Relaxed surfaces of NaCuZnIn2Te5 (P212121)

Miller indices refer to the conventional cell with roughly a = 10.6 Å, b = 10.8 Å, c = 10.7 Å. A slab's termination, or an adsorbate's site, needn't be the most stable one. Unless it was free, the lattice is the bulk crystal's, which may come from another functional.

A (110) slab (8 Cu, 16 In, 8 Na, 40 Te and 8 Zn atoms), relaxed in r2SCAN with the first 38 atoms held:
80
Lattice="10.7706 0 0 0 15.1708 0 0 0 29.8084" pbc="T T F"
In 1.337 1.879 11.736
Te 0.367 4.496 11.76
Te 7.611 6.819 11.857
Te 9.968 0.029 11.997
Te 8.685 11.424 11.987
Zn 2.137 6.325 12.39
In 0.433 12.675 12.452
Cu 8.912 4.886 13.04
Te 0.802 8.596 12.961
Te 7.471 2.773 13.072
Na 4.226 13.366 13.099
Te 5.019 10.143 13.734
Te 3.16 1.165 13.753
Cu 7.244 11.43 14.1
Zn 8.634 0.641 14.257
In 4.953 3.26 14.315
Te 3.905 5.838 14.286
Na 6.545 7.527 14.814
Te 6.865 13.924 14.779
Na 1.16 3.919 14.994
Te 1.48 12.693 15.03
Te 9.291 5.609 15.522
In 10.338 8.187 15.494
Zn 3.248 10.806 15.552
Cu 1.858 0.017 15.708
Te 10.404 1.304 16.074
Te 8.545 10.282 16.055
Te 2.085 8.674 16.736
Na 9.611 13.252 16.71
Te 6.187 2.851 16.847
Cu 3.527 6.561 16.768
Zn 7.522 5.122 17.418
In 5.818 13.943 17.356
Te 3.3 0.023 17.821
Te 4.583 11.418 17.811
Te 2.226 4.628 17.951
Te 5.752 6.951 18.048
In 6.722 9.568 18.072
Te 1.597 5.012 6.831
Te 9.113 13.125 7.794
Na 0.525 11.021 8.018
Te 8.38 2.47 8.372
Zn 2.678 3.527 8.448
Cu 1.427 6.976 8.356
Te 10.052 8.29 8.391
Na 9.936 5.107 8.823
In 9.944 0.263 8.934
Te 1.962 0.97 9.078
Te 6.165 10.233 9.083
Zn 7.436 12.419 9.662
Cu 3.452 14.296 9.944
Te 3.065 7.638 10.163
Te 4.483 3.61 10.347
In 5.383 6.227 10.446
Te 2.256 12.115 10.372
In 6.72 1.817 10.463
Te 5.846 14.365 10.618
In 9.458 8.858 11.005
In 4.258 10.173 11.02
In 9.643 1.273 18.789
In 4.072 2.589 18.803
Te 0.461 12.253 19.19
In 1.334 9.63 19.345
In 10.769 5.22 19.362
Te 7.641 14.503 19.437
Te 9.868 7.837 19.461
Te 8.45 3.809 19.645
Cu 8.837 12.321 19.865
Zn 2.051 14.199 20.146
Te 0.78 1.214 20.726
Te 7.347 10.477 20.731
In 4.559 11.184 20.874
Na 4.551 6.34 20.985
Te 4.667 3.156 21.417
Zn 8.063 7.919 21.361
Te 2.995 8.977 21.437
Cu 6.812 4.471 21.452
Na 5.91 0.425 21.79
Te 3.728 13.493 22.014
Te 6.982 6.435 22.977
